Relaxed crystal structures

PdAu2Cl4 (I4/m), relaxed in r2SCAN+rVV10:
{"group": "I4/m", "cell": {"a": 7.864, "c": 6.068}, "sites": [["Au", "4c", 0, 0.5, 0], ["Pd", "2a", 0, 0, 0], ["Cl", "8h", 0.2505, 0.1533, 0]]}

SiBr2Cl4 (C2), relaxed in r2SCAN+rVV10:
{"group": "C2", "cell": {"a": 5.027, "b": 17.169, "c": 5.232, "beta": 89.28}, "sites": [["Si", "2a", 0, 0, 0], ["Cl", "4c", 0.2256, 0.0693, 0.222], ["Cl", "4c", 0.2299, 0.9308, 0.7761], ["Br", "4c", 0.7217, 0.2495, 0.4248]]}

SiBr2Cl4 (P1), no spin, relaxed in r2SCAN+rVV10:
{"group": "P1", "cell": {"a": 5.089, "b": 7.431, "c": 6.195, "alpha": 90.46, "beta": 114.69, "gamma": 84.03}, "sites": [["Si", "1a", 0, 0, 0], ["Cl", "1a", 0.3794, -0.0476, 0.2922], ["Cl", "1a", 0.0734, 0.0479, 0.7106], ["Cl", "1a", 0.7664, 0.2204, 0.0511], ["Cl", "1a", 0.7811, 0.7795, -0.0542], ["Br", "1a", 0.091, 0.5342, 0.5531], ["Br", "1a", 0.4802, 0.4615, 0.4495]]}

SiBr2Cl4 (P1), relaxed in r2SCAN+rVV10:
{"group": "P1", "cell": {"a": 5.089, "b": 7.432, "c": 6.194, "alpha": 90.44, "beta": 114.67, "gamma": 84.05}, "sites": [["Si", "1a", 0, 0, 0], ["Cl", "1a", 0.3794, 0.9523, 0.2921], ["Cl", "1a", 0.0733, 0.048, 0.7105], ["Cl", "1a", 0.7666, 0.2203, 0.0513], ["Cl", "1a", 0.7809, 0.7796, 0.9458], ["Br", "1a", 0.0909, 0.5341, 0.553], ["Br", "1a", 0.4803, 0.4614, 0.4496]]}

SnBr2Cl4 (P1), no spin, relaxed in r2SCAN+rVV10:
{"group": "P1", "cell": {"a": 5.036, "b": 7.484, "c": 6.519, "alpha": 88.96, "beta": 113, "gamma": 84.17}, "sites": [["Sn", "1a", 0, 0, 0], ["Cl", "1a", 0.423, 0.9408, 0.3133], ["Cl", "1a", 0.0923, 0.0583, 0.6882], ["Cl", "1a", 0.7428, 0.2518, 0.0587], ["Cl", "1a", 0.7604, 0.7478, 0.9405], ["Br", "1a", 0.0576, 0.5413, 0.5415], ["Br", "1a", 0.4642, 0.4555, 0.4609]]}

K2PtCl4 (P4/mmm), relaxed in PBE:
{"group": "P4/mmm", "cell": {"a": 7.128, "c": 4.264}, "sites": [["K", "2e", 0, 0.5, 0.5], ["Pt", "1a", 0, 0, 0], ["Cl", "4j", 0.2307, 0.2307, 0]]}

TiBr2Cl4 (P1), relaxed in r2SCAN+rVV10:
{"group": "P1", "cell": {"a": 5.105, "b": 7.385, "c": 6.362, "alpha": 89.88, "beta": 114.01, "gamma": 83.36}, "sites": [["Ti", "1a", 0, 0, 0], ["Cl", "1a", 0.4045, 0.9429, 0.3026], ["Cl", "1a", 0.0826, 0.0559, 0.699], ["Cl", "1a", 0.7492, 0.2399, 0.0545], ["Cl", "1a", 0.7731, 0.7604, 0.9421], ["Br", "1a", 0.0668, 0.5398, 0.5469], ["Br", "1a", 0.4591, 0.4575, 0.4531]]}
